Relaxed surfaces of LiO2Al7N6 (P2/m)

Miller indices refer to the conventional cell with roughly a = 5.0 Å, b = 3.1 Å, c = 21.6 Å, beta = 90.5°. A slab's termination, or an adsorbate's site, needn't be the most stable one. Unless it was free, the lattice is the bulk crystal's, which may come from another functional.

A (001) slab (14 Al, 2 Li, 12 N and 4 O atoms), relaxed in PBEsol:
32
Lattice="3.0972 0 0 0 4.9895 0 0 0 33.805" pbc="T T F"
O 1.549 1.252 7.173
Li 1.549 4.333 7.191
Al 0 1.763 7.893
O 0 3.567 8.005
N 0 1.097 9.677
Al 0 4.193 9.695
Al 1.549 1.685 10.58
N 1.549 3.592 10.587
N 1.549 1.096 12.38
Al 1.549 4.181 12.387
Al 0 1.69 13.279
N 0 3.591 13.289
N 0 1.089 15.077
Al 0 4.184 15.091
Al 1.549 1.675 15.956
N 1.549 3.601 15.965
N 1.549 1.579 17.84
Al 1.549 3.506 17.849
Al 0 0.997 18.714
N 0 4.092 18.728
N 0 1.59 20.516
Al 0 3.491 20.526
Al 1.549 0.999 21.418
N 1.549 4.085 21.425
N 1.549 1.589 23.218
Al 1.549 3.496 23.225
Al 0 0.988 24.11
N 0 4.084 24.128
O 0 1.614 25.8
Al 0 3.418 25.912
Li 1.549 0.847 26.614
O 1.549 3.929 26.632

A (011) slab (56 Al, 8 Li, 48 N and 16 O atoms), relaxed in PBEsol with the first 48 atoms held:
128
Lattice="4.9895 0 0 -0.1914 21.8015 0 0 0 26.2026" pbc="T T F"
Al 1.5 7.094 10.859
N 3.401 7.104 10.86
N 0.898 8.873 11.114
Al 3.994 8.888 11.116
O 3.712 20.567 11.228
Li 0.76 20.673 11.243
Li 4.038 0.688 11.504
O 1.086 0.794 11.519
Al 0.804 12.474 11.631
N 3.9 12.489 11.633
N 1.397 14.258 11.887
Al 3.298 14.268 11.888
Al 1.497 4.203 12.008
N 3.402 4.21 12.009
N 0.906 5.982 12.264
Al 3.99 5.989 12.265
Al 0.799 17.825 12.399
N 3.893 17.838 12.401
O 1.432 19.48 12.636
Al 3.22 19.585 12.651
Al 1.485 9.523 12.772
N 3.411 9.534 12.773
N 1.387 11.388 13.04
Al 3.314 11.399 13.041
Al 1.578 1.337 13.161
O 3.366 1.441 13.176
N 0.905 3.083 13.412
Al 3.999 3.096 13.414
Al 0.808 14.932 13.548
N 3.892 14.939 13.549
N 1.396 16.712 13.804
Al 3.301 16.718 13.805
Al 1.5 6.654 13.925
N 3.401 6.664 13.926
N 0.898 8.433 14.18
Al 3.994 8.448 14.182
O 3.712 20.127 14.294
Li 0.76 20.233 14.309
Li 4.038 0.248 14.57
O 1.086 0.354 14.585
Al 0.804 12.034 14.697
N 3.9 12.049 14.699
N 1.397 13.818 14.953
Al 3.298 13.828 14.954
Al 1.497 3.763 15.074
N 3.402 3.77 15.075
N 0.906 5.542 15.329
Al 3.99 5.549 15.33
O 3.366 2.364 6.916
Al 1.696 2.37 7.325
N 0.908 3.967 7.276
N 3.921 15.843 7.398
Al 4.141 3.81 7.468
Al 0.697 15.992 7.61
N 1.434 17.62 7.687
N 3.374 7.556 7.78
Al 3.208 17.438 7.847
Al 1.6 7.7 7.983
N 0.872 9.342 8.036
Al 4.087 9.166 8.198
O 3.835 21.044 8.311
Li 0.669 21.07 8.3
Li 4.03 1 8.397
O 1.133 1.221 8.484
N 3.909 12.917 8.554
Al 3.325 14.665 8.701
Al 0.682 13.009 8.761
N 1.414 14.695 8.76
Al 1.497 4.684 8.906
N 3.402 4.659 8.917
Al 3.981 6.455 9.144
N 0.898 6.438 9.164
Al 0.807 18.308 9.298
N 3.906 18.276 9.344
O 1.452 19.926 9.595
Al 3.244 20.055 9.56
Al 1.472 9.986 9.665
N 3.399 9.985 9.697
Al 3.327 11.868 9.923
N 1.402 11.838 9.965
Al 1.591 1.776 10.139
O 3.372 1.928 10.07
N 0.916 3.548 10.329
Al 4.012 3.552 10.373
Al 0.8 15.393 10.486
N 3.883 15.362 10.463
Al 3.303 17.15 10.736
N 1.394 17.154 10.741
Al 0.787 17.369 15.44
N 3.883 17.376 15.481
O 1.426 18.995 15.741
Al 3.207 19.146 15.674
Al 1.475 9.082 15.848
N 3.414 9.074 15.856
Al 3.316 10.932 16.106
N 1.382 10.953 16.132
O 3.344 1.001 16.224
Al 1.552 0.869 16.255
Al 3.985 2.623 16.521
N 0.889 2.651 16.478
N 3.911 14.485 16.632
Al 0.823 14.45 16.664
Al 3.301 16.24 16.897
N 1.399 16.258 16.885
Al 1.487 6.188 17.041
N 3.386 6.216 17.008
N 0.879 7.97 17.257
Al 3.979 7.977 17.316
O 3.664 19.695 17.332
Li 0.769 19.917 17.417
O 0.769 21.676 17.5
Li 3.935 21.65 17.513
N 3.928 11.609 17.825
Al 3.18 13.291 17.822
Al 0.843 11.617 17.881
Al 1.586 3.487 17.978
N 1.418 13.376 18.02
N 3.362 3.316 18.136
Al 4.084 4.956 18.192
Al 0.661 17.095 18.341
N 0.87 5.097 18.404
N 3.892 16.942 18.531
Al 3.103 18.54 18.487
Al 1.537 8.72 18.797
N 3.39 8.594 18.943
O 1.433 18.542 18.897
Al 3.25 10.4 19.051
N 1.409 10.489 19.219

A (101) slab (42 Al, 6 Li, 36 N and 12 O atoms), relaxed in PBEsol:
96
Lattice="3.0972 0 0 0 22.1936 0 0 0 28.3566" pbc="T T F"
N 0 13.891 7.183
Al 0 2.753 7.438
N 1.549 3.613 7.451
Al 1.549 14.619 7.655
Li 1.549 0.002 7.892
N 1.549 11.233 7.88
Al 0 12.218 7.984
O 0 1.114 8.084
O 1.549 20.493 8.42
Al 1.549 9.594 8.455
N 0 8.629 8.837
N 0 17.94 8.925
Al 0 19.755 8.951
Al 0 6.847 9.211
Al 1.549 4.077 9.255
N 1.549 15.303 9.388
N 1.549 5.958 9.499
Al 1.549 17.212 9.483
Al 0 1.423 9.878
N 0 3.33 10.037
N 0 12.677 9.951
Al 0 14.559 10.112
O 1.549 0.841 10.515
Al 1.549 11.951 10.604
Al 0 9.089 10.765
O 0 20.127 10.769
N 1.549 10.046 10.956
Li 1.549 21.132 11.056
Al 1.549 6.31 11.439
N 1.549 17.534 11.439
N 0 7.375 11.533
Al 0 18.558 11.592
Al 0 3.69 11.914
N 0 14.912 12.012
N 1.549 4.699 12.282
Al 1.549 15.937 12.312
Li 1.549 1.124 12.525
N 1.549 12.291 12.567
O 0 2.211 12.869
Al 1.549 10.474 12.886
Al 0 13.276 12.894
O 1.549 21.519 13.106
Al 0 7.8 13.481
N 0 18.999 13.495
N 0 9.679 13.561
Al 0 20.856 13.697
N 1.549 7.021 14.13
Al 1.549 5.105 14.178
N 1.549 16.337 14.227
Al 1.549 18.253 14.178
Al 0 2.502 14.659
N 0 13.68 14.796
N 0 4.359 14.861
Al 0 15.558 14.876
O 1.549 1.84 15.251
Al 0 10.082 15.462
Al 1.549 12.884 15.471
O 0 21.147 15.488
Li 1.549 0.041 15.832
N 1.549 11.068 15.789
Al 1.549 7.421 16.045
N 1.549 18.659 16.075
N 0 8.446 16.345
Al 0 19.668 16.442
Al 0 4.8 16.765
N 0 15.984 16.823
N 1.549 5.824 16.917
Al 1.549 17.049 16.918
Li 1.549 2.226 17.3
N 1.549 13.312 17.401
O 0 3.231 17.587
Al 0 14.269 17.592
O 1.549 0.323 17.841
Al 1.549 11.407 17.752
Al 0 8.799 18.245
N 0 20.028 18.32
N 0 10.682 18.405
Al 0 21.935 18.478
Al 1.549 6.146 18.874
N 1.549 17.4 18.858
N 1.549 8.055 18.968
Al 0 16.511 19.145
Al 1.549 19.281 19.102
Al 0 3.603 19.405
N 0 5.419 19.431
N 0 14.729 19.519
O 1.549 2.866 19.936
Al 1.549 13.765 19.902
O 0 0.051 20.273
Al 0 11.14 20.373
Li 1.549 1.162 20.465
N 1.549 12.125 20.477
Al 1.549 8.739 20.701
N 1.549 19.746 20.906
Al 0 20.605 20.918
N 0 9.467 21.173

A (10-1) slab (42 Al, 6 Li, 36 N and 12 O atoms), relaxed in PBEsol:
96
Lattice="3.0972 0 0 0 22.1074 0 0 0 28.4898" pbc="T T F"
N 0 18.326 7.27
Al 0 7.144 7.408
N 1.549 6.283 7.487
Al 1.549 17.579 7.716
N 0 8.899 8.003
O 1.549 20.814 8.034
Al 1.549 9.931 8.063
Al 0 19.931 8.191
Li 1.549 0.473 8.335
N 1.549 11.651 8.291
Al 0 12.502 8.825
N 0 14.322 8.919
O 0 1.335 9.089
Al 1.549 5.81 9.281
Al 0 3.038 9.436
Al 1.549 15.026 9.513
N 1.549 16.929 9.46
N 1.549 3.948 9.606
Al 0 8.446 9.927
O 0 19.467 9.982
N 0 6.559 10.072
Al 0 17.683 10.167
N 1.549 9.215 10.581
Li 1.549 20.209 10.735
Al 0 0.793 10.834
N 0 12.031 10.778
Al 1.549 11.098 11.042
O 1.549 0.023 11.124
N 1.549 14.695 11.474
N 0 2.545 11.615
Al 1.549 3.621 11.561
Al 0 13.678 11.64
Al 0 6.244 11.967
N 0 17.32 12.054
Al 1.549 16.295 12.349
N 1.549 5.254 12.36
Al 1.549 8.85 12.517
O 1.549 19.759 12.768
N 0 7.868 12.885
N 1.549 10.632 12.981
Al 0 18.903 13.01
Li 1.549 21.621 13.05
Al 0 2.171 13.567
N 0 13.24 13.556
O 0 0.414 13.724
Al 0 11.369 13.701
N 1.549 2.963 14.21
Al 1.549 13.985 14.231
Al 1.549 4.874 14.258
N 1.549 15.896 14.28
Al 0 7.49 14.789
O 0 18.445 14.765
N 0 5.619 14.934
Al 0 16.687 14.923
Li 1.549 19.345 15.439
N 1.549 8.226 15.509
Al 0 22.063 15.48
N 0 10.991 15.605
O 1.549 21.207 15.722
Al 1.549 10.009 15.972
Al 1.549 2.564 16.14
N 1.549 13.605 16.129
N 0 1.539 16.436
Al 0 12.615 16.523
Al 0 5.181 16.85
Al 1.549 15.237 16.928
N 0 16.314 16.875
N 1.549 4.164 17.016
Al 1.549 7.76 17.448
O 1.549 18.836 17.366
N 0 6.828 17.712
Al 0 18.066 17.656
Li 1.549 20.757 17.755
N 1.549 9.644 17.908
Al 0 1.176 18.323
N 0 12.3 18.417
O 0 21.499 18.508
Al 0 10.412 18.562
N 1.549 14.91 18.884
N 1.549 1.93 19.03
Al 1.549 3.833 18.977
Al 0 15.821 19.054
Al 1.549 13.048 19.209
O 0 17.524 19.401
N 0 4.537 19.571
Al 0 6.357 19.665
N 1.549 7.207 20.199
Li 1.549 18.386 20.155
Al 0 21.035 20.299
Al 1.549 8.928 20.427
N 0 9.96 20.487
O 1.549 20.152 20.456
Al 1.549 1.279 20.774
N 1.549 12.576 21.003
Al 0 11.715 21.082
N 0 0.533 21.22

A (012) slab (56 Al, 8 Li, 48 N and 16 O atoms), relaxed in PBEsol:
128
Lattice="4.9895 0 0 -0.1914 22.4518 0 0 0 26.4521" pbc="T T F"
N 3.923 16.958 6.966
Al 0.699 17.07 7.193
N 1.436 18.67 7.516
O 3.379 2.809 7.715
N 3.909 13.886 7.7
Al 3.21 18.466 7.652
Al 0.678 13.948 7.917
Al 1.71 2.759 8.125
N 1.415 15.616 8.138
Al 3.325 15.591 8.073
N 0.918 4.343 8.324
Al 4.15 4.157 8.486
N 3.392 10.763 8.517
Al 1.605 10.788 8.704
Li 0.682 22 8.673
O 3.852 21.969 8.703
N 1.38 12.596 8.928
Al 3.375 12.584 8.859
Li 4.041 1.248 8.996
O 1.149 1.452 9.103
Al 0.811 19.112 9.21
N 3.389 7.733 9.309
N 3.909 19.074 9.259
Al 1.628 7.789 9.529
N 0.872 9.459 9.738
Al 3.96 9.461 9.664
O 1.461 20.658 9.77
Al 3.253 20.793 9.771
N 3.884 16.028 9.911
Al 0.798 16.053 9.942
Al 1.509 4.781 10.05
N 3.409 4.752 10.051
Al 3.987 6.502 10.524
Al 3.301 17.748 10.459
N 1.393 17.753 10.457
N 0.896 6.472 10.572
Al 0.789 12.986 10.699
N 3.894 12.981 10.676
Al 1.604 1.752 10.825
O 3.384 1.902 10.782
N 1.393 14.715 11.146
Al 3.301 14.721 11.127
N 0.926 3.466 11.29
Al 4.023 3.461 11.332
Al 1.487 9.889 11.522
N 3.413 9.878 11.483
O 3.723 21.032 11.514
Li 0.75 21.144 11.5
N 1.385 11.713 11.941
Al 3.328 11.709 11.921
Li 4.05 0.44 11.976
O 1.09 0.578 12.037
Al 0.788 18.174 12.187
N 3.886 18.166 12.209
Al 1.511 6.889 12.337
N 3.407 6.886 12.301
O 1.422 19.748 12.72
Al 3.207 19.859 12.72
N 0.899 8.626 12.77
Al 3.988 8.633 12.756
Al 0.799 15.136 12.894
N 3.885 15.136 12.892
Al 1.51 3.887 13.046
N 3.412 3.896 13.042
N 1.386 16.847 13.41
Al 3.288 16.855 13.406
N 0.913 5.607 13.56
Al 3.999 5.607 13.558
Al 1.591 0.884 13.732
O 3.376 0.995 13.732
Al 0.81 12.11 13.696
N 3.899 12.116 13.682
Al 3.287 13.854 14.116
N 0.912 2.577 14.243
N 1.391 13.857 14.151
Al 4.01 2.569 14.265
O 3.708 20.165 14.415
Al 1.47 9.034 14.531
N 3.413 9.03 14.512
Li 0.748 20.302 14.476
Al 3.311 10.854 14.93
O 0.884 22.162 14.938
N 1.385 10.865 14.969
Li 3.857 22.051 14.952
Al 0.775 17.282 15.121
N 3.872 17.277 15.162
Al 1.497 6.022 15.325
N 3.405 6.027 15.306
Al 3.194 18.991 15.627
O 1.415 18.841 15.67
N 0.904 7.762 15.776
Al 4.009 7.757 15.753
Al 0.811 14.241 15.928
N 3.902 14.271 15.88
Al 1.497 2.995 15.993
N 3.405 2.989 15.995
N 1.389 15.991 16.401
Al 3.289 15.961 16.402
N 0.915 4.715 16.541
Al 4 4.69 16.51
O 3.337 0.085 16.682
N 3.926 11.283 16.715
Al 1.354 22.402 16.681
Al 0.838 11.281 16.788
Al 3.17 12.954 16.923
N 1.409 13.009 17.143
Al 3.988 1.631 17.242
N 0.889 1.669 17.194
O 3.649 19.291 17.349
N 3.418 8.147 17.524
Li 0.757 19.495 17.456
Al 1.423 8.159 17.593
Al 3.193 9.955 17.748
O 0.755 21.226 17.749
Li 3.924 21.195 17.779
N 1.406 9.98 17.936
Al 0.648 16.586 17.966
N 3.88 16.4 18.128
N 3.383 5.127 18.314
Al 3.088 17.984 18.327
Al 1.473 5.152 18.379
Al 4.12 6.795 18.535
O 1.419 17.933 18.737
Al 1.588 2.277 18.8
N 0.889 6.857 18.752
N 3.362 2.073 18.936
Al 4.099 3.672 19.259
N 0.875 3.785 19.486

A (014) slab (56 Al, 8 Li, 48 N and 16 O atoms), relaxed in PBEsol:
128
Lattice="4.9895 0 0 -0.1914 24.8836 0 0 0 23.1385" pbc="T T F"
N 3.9 15.579 7.037
N 3.399 9.272 7.137
N 3.393 12.382 7.084
N 3.895 18.702 7.051
N 3.907 21.836 7.096
O 3.42 3.171 7.233
N 3.429 6.158 7.177
Li 0.643 24.844 7.208
O 3.827 24.845 7.231
Al 1.608 12.355 7.27
Al 0.666 15.581 7.259
Al 0.662 18.716 7.264
Al 0.662 21.85 7.329
Al 1.674 6.155 7.401
Al 1.646 9.265 7.351
Al 1.764 3.028 7.579
Al 3.314 17.146 7.807
Al 3.318 20.275 7.821
Al 3.988 7.734 7.939
Al 3.965 10.851 7.896
N 1.377 14.046 7.944
Al 3.369 14.054 7.869
N 1.409 17.14 7.886
N 1.413 20.257 7.909
O 1.466 23.276 7.868
Al 3.274 23.383 7.893
N 0.934 4.59 8.043
Al 4.031 4.646 8.003
N 0.905 7.713 8.009
N 0.875 10.825 7.965
Li 4.07 1.498 8.077
O 1.11 1.601 8.245
N 3.889 14.02 9.729
Al 0.778 17.136 9.725
N 3.873 17.129 9.694
Al 0.768 20.262 9.739
N 3.875 20.258 9.709
O 3.705 23.251 9.698
N 3.433 4.629 9.84
N 3.421 7.745 9.813
Al 1.494 10.835 9.793
N 3.417 10.84 9.76
Al 0.783 14.013 9.755
Li 0.745 23.366 9.758
Al 1.535 4.63 9.927
Al 1.53 7.744 9.857
Al 1.607 1.496 9.968
O 3.377 1.658 9.956
Al 3.287 18.704 10.549
O 1.419 21.696 10.542
Al 3.322 12.496 10.64
N 1.383 15.583 10.613
Al 3.288 15.591 10.579
N 1.379 18.685 10.581
Al 3.213 21.805 10.559
N 0.923 6.202 10.735
Al 4.002 6.204 10.72
N 0.903 9.309 10.692
Al 3.992 9.322 10.679
N 1.381 12.49 10.659
Li 3.847 24.851 10.726
N 0.93 3.079 10.767
Al 4.025 3.088 10.767
O 1.085 0.074 10.853
O 3.713 21.725 12.285
N 3.895 12.491 12.447
Al 0.796 15.596 12.418
N 3.875 15.598 12.404
Al 0.773 18.712 12.372
N 3.868 18.721 12.372
Li 0.759 21.832 12.413
N 3.415 6.216 12.526
Al 1.476 9.303 12.499
N 3.417 9.309 12.48
Al 0.806 12.478 12.46
O 3.379 0.104 12.597
Al 1.511 3.096 12.59
N 3.419 3.115 12.557
Al 1.51 6.209 12.56
Al 1.394 24.878 12.579
Al 3.263 17.17 13.212
O 1.421 20.141 13.182
Al 3.191 20.304 13.171
Al 3.304 10.965 13.346
N 1.377 14.054 13.325
Al 3.268 14.056 13.281
N 1.365 17.171 13.299
N 0.923 1.541 13.43
Al 4.03 1.538 13.399
N 0.925 4.671 13.444
Al 4.02 4.664 13.413
N 0.909 7.78 13.41
Al 4.015 7.787 13.384
N 1.381 10.96 13.379
Li 3.862 23.317 13.381
O 0.901 23.432 13.441
O 3.688 20.198 14.894
N 3.893 14.087 15.129
Al 0.767 17.153 15.136
N 3.864 17.21 15.095
Li 0.728 20.302 15.062
N 3.385 1.542 15.23
N 3.421 7.754 15.194
Al 0.833 10.949 15.243
N 3.923 10.975 15.174
Al 0.811 14.066 15.2
Al 1.332 23.3 15.246
Al 1.48 1.524 15.317
Al 1.484 4.654 15.332
N 3.389 4.66 15.253
Al 1.429 7.746 15.269
O 3.14 23.407 15.27
Al 3.034 18.772 15.56
Al 3.124 15.644 15.738
Al 3.152 12.534 15.787
Al 3.945 24.834 15.81
Al 4.136 3.084 15.875
Al 4.132 6.219 15.88
Al 3.19 9.445 15.869
O 1.378 18.629 15.906
O 0.78 21.839 15.907
Li 3.964 21.839 15.93
N 1.399 12.527 16.002
N 1.369 15.642 15.961
N 0.7 24.847 16.042
N 0.903 3.098 16.088
N 0.898 6.22 16.101
N 1.405 9.418 16.054

A (013) slab (56 Al, 8 Li, 48 N and 16 O atoms), relaxed in PBEsol with the first 48 atoms held:
128
Lattice="4.9895 0 0 -0.1914 23.4957 0 0 0 25.7871" pbc="T T F"
Li 4.038 2.68 10.95
O 1.086 2.778 10.992
Al 0.808 18.347 10.951
N 3.892 18.353 10.954
Al 0.804 15.249 11.303
N 3.9 15.263 11.309
O 1.432 22.975 11.258
Al 3.22 23.072 11.3
Al 1.485 12.102 11.635
N 3.411 12.112 11.639
N 1.396 19.997 11.662
Al 3.301 20.004 11.665
Al 1.5 9.032 11.999
N 3.401 9.041 12.003
N 1.397 16.904 12.016
Al 3.298 16.914 12.02
Al 1.497 5.942 12.354
N 3.402 5.948 12.357
N 1.387 13.833 12.38
Al 3.314 13.843 12.384
Al 1.578 2.874 12.719
N 0.898 10.683 12.71
Al 3.994 10.697 12.715
O 3.366 2.971 12.761
O 3.712 23.167 13.027
N 0.906 7.592 13.065
Al 3.99 7.599 13.068
Li 0.76 23.265 13.069
N 0.905 4.494 13.417
Al 3.999 4.506 13.422
Al 0.799 20.214 13.441
N 3.893 20.226 13.447
Li 4.038 1.455 13.795
O 1.086 1.554 13.837
Al 0.808 17.122 13.796
N 3.892 17.128 13.799
Al 0.804 14.024 14.148
O 1.432 21.75 14.103
Al 3.22 21.847 14.144
N 3.9 14.038 14.154
Al 1.485 10.878 14.479
N 3.411 10.888 14.484
N 1.396 18.773 14.507
Al 3.301 18.779 14.509
Al 1.5 7.807 14.843
N 3.401 7.816 14.848
N 1.397 15.679 14.861
Al 3.298 15.689 14.865
O 3.372 5.542 6.953
Al 1.704 5.432 7.354
Li 0.859 2.204 7.509
O 4.044 2.183 7.579
N 0.913 6.985 7.735
N 3.925 22.7 7.826
Al 4.144 6.785 7.875
Al 0.68 22.747 8.044
Li 4.036 3.848 8.066
N 3.914 19.607 8.137
O 1.146 4.024 8.176
Al 0.679 19.649 8.341
O 1.674 0.737 8.392
Al 3.482 0.828 8.434
N 3.913 16.522 8.462
Al 0.679 16.549 8.667
Al 3.336 21.247 8.747
N 3.399 13.363 8.81
N 1.431 21.245 8.821
Al 1.613 13.357 8.984
N 1.43 18.156 9.134
Al 3.335 18.158 9.078
N 3.384 10.27 9.169
Al 1.622 10.284 9.369
Al 1.501 7.211 9.498
N 3.402 7.195 9.502
N 1.389 15.097 9.508
Al 3.381 15.098 9.456
N 0.869 11.908 9.824
Al 3.956 11.925 9.78
Al 1.596 4.091 9.919
O 3.372 4.261 9.903
O 3.898 0.904 10.245
Li 0.935 1.021 10.243
N 0.887 8.834 10.211
Al 3.977 8.874 10.191
N 0.916 5.75 10.566
Al 4.015 5.746 10.61
N 3.888 21.441 10.623
Al 0.778 21.454 10.636
Al 1.498 4.711 15.2
N 3.406 4.71 15.196
N 1.383 12.61 15.22
Al 3.303 12.61 15.199
Al 4.015 9.457 15.539
Al 1.566 1.596 15.573
O 3.357 1.73 15.576
N 0.908 9.46 15.553
Al 4.002 6.34 15.894
N 0.918 6.367 15.921
O 3.717 21.959 15.859
Li 0.765 22.129 15.971
N 0.898 3.258 16.245
Al 3.998 3.216 16.28
Al 0.808 18.953 16.348
N 3.899 19.008 16.355
O 0.989 0.316 16.533
Li 4.158 0.315 16.544
Al 0.841 15.88 16.725
N 3.921 15.898 16.687
Al 3.075 20.61 16.679
N 3.933 12.801 17.013
O 1.406 20.506 16.978
Al 0.844 12.781 17.074
Al 3.157 17.504 17.144
N 3.423 9.606 17.341
N 1.399 17.532 17.327
Al 1.429 9.605 17.408
Al 3.171 14.408 17.482
N 3.387 6.535 17.739
N 1.417 14.431 17.681
Al 1.479 6.553 17.804
Al 1.598 3.656 17.911
Al 3.196 11.348 17.858
N 3.372 3.438 18.019
N 1.411 11.345 18.041
Al 4.129 8.148 18.185
N 0.895 8.185 18.41
Al 4.108 4.988 18.516
N 0.883 5.077 18.759

A (010) slab (56 Al, 8 Li, 48 N and 16 O atoms), relaxed in PBEsol with the first 64 atoms held:
128
Lattice="4.9895 0 0 -0.1914 21.5804 0 0 0 24.9001" pbc="T T F"
Li 4.038 0.918 10.127
O 1.086 1.025 10.127
Al 1.497 4.469 10.127
N 3.402 4.475 10.127
N 0.906 6.266 10.127
Al 3.99 6.273 10.127
Al 1.485 9.843 10.127
N 3.411 9.854 10.127
N 1.387 11.727 10.127
Al 3.314 11.738 10.127
Al 0.808 15.308 10.127
N 3.892 15.315 10.127
N 1.396 17.105 10.127
Al 3.301 17.112 10.127
O 3.712 20.556 10.127
Li 0.76 20.663 10.127
Al 1.578 1.795 11.676
O 3.366 1.901 11.676
N 0.905 3.559 11.676
Al 3.999 3.573 11.676
Al 1.5 7.166 11.676
N 3.401 7.177 11.676
N 0.898 8.964 11.676
Al 3.994 8.979 11.676
Al 0.804 12.602 11.676
N 3.9 12.617 11.676
N 1.397 14.404 11.676
Al 3.298 14.414 11.676
Al 0.799 18.008 11.676
N 3.893 18.021 11.676
O 1.432 19.68 11.676
Al 3.22 19.785 11.676
Li 4.038 0.918 13.224
O 1.086 1.025 13.224
Al 1.497 4.469 13.224
N 3.402 4.475 13.224
N 0.906 6.266 13.224
Al 3.99 6.273 13.224
Al 1.485 9.843 13.224
N 3.411 9.854 13.224
N 1.387 11.727 13.224
Al 3.314 11.738 13.224
Al 0.808 15.308 13.224
N 3.892 15.315 13.224
N 1.396 17.105 13.224
Al 3.301 17.112 13.224
O 3.712 20.556 13.224
Li 0.76 20.663 13.224
Al 1.578 1.795 14.773
O 3.366 1.901 14.773
N 0.905 3.559 14.773
Al 3.999 3.573 14.773
Al 1.5 7.166 14.773
N 3.401 7.177 14.773
N 0.898 8.964 14.773
Al 3.994 8.979 14.773
Al 0.804 12.602 14.773
N 3.9 12.617 14.773
N 1.397 14.404 14.773
Al 3.298 14.414 14.773
Al 0.799 18.008 14.773
N 3.893 18.021 14.773
O 1.432 19.68 14.773
Al 3.22 19.785 14.773
N 3.358 4.482 7.04
N 0.869 6.271 7.029
N 3.392 9.836 7.001
N 1.406 11.744 7.001
N 3.929 15.309 7.029
N 1.44 17.099 7.04
Li 4.081 0.83 7.071
Li 0.717 20.75 7.071
O 0.96 0.992 7.152
Al 1.581 4.61 7.212
Al 4.082 6.108 7.213
Al 1.542 9.932 7.154
Al 3.256 11.648 7.154
Al 0.716 15.473 7.213
Al 3.217 16.971 7.212
O 3.838 20.588 7.152
Al 1.559 1.765 8.543
Al 3.989 3.536 8.514
Al 1.489 7.16 8.521
Al 3.979 8.981 8.513
Al 0.819 12.6 8.513
Al 3.309 14.42 8.521
Al 0.809 18.045 8.514
Al 3.239 19.815 8.543
O 3.341 1.907 8.601
N 0.89 3.573 8.586
N 3.388 7.19 8.574
N 0.882 8.958 8.572
N 3.916 12.622 8.572
N 1.41 14.391 8.574
N 3.908 18.007 8.586
O 1.457 19.673 8.601
Li 4.042 0.901 16.3
O 1.095 0.98 16.306
O 3.703 20.6 16.306
Li 0.756 20.679 16.3
Al 1.477 4.479 16.356
N 3.384 4.454 16.363
N 0.89 6.253 16.359
Al 3.972 6.278 16.367
Al 1.464 9.85 16.369
N 3.398 9.85 16.353
N 1.4 11.73 16.353
Al 3.334 11.731 16.369
Al 0.826 15.303 16.367
N 3.908 15.328 16.359
N 1.414 17.126 16.363
Al 3.321 17.101 16.356
Al 1.644 1.932 17.669
Al 4.11 3.426 17.688
Al 1.596 7.336 17.702
Al 4.087 8.807 17.702
Al 0.711 12.774 17.702
Al 3.202 14.245 17.702
Al 0.688 18.155 17.688
Al 3.154 19.648 17.669
N 0.885 3.53 17.881
N 3.369 7.156 17.889
N 0.87 8.969 17.892
N 3.928 12.611 17.892
N 1.429 14.424 17.889
N 3.913 18.05 17.881
O 3.352 1.872 17.96
O 1.446 19.709 17.96
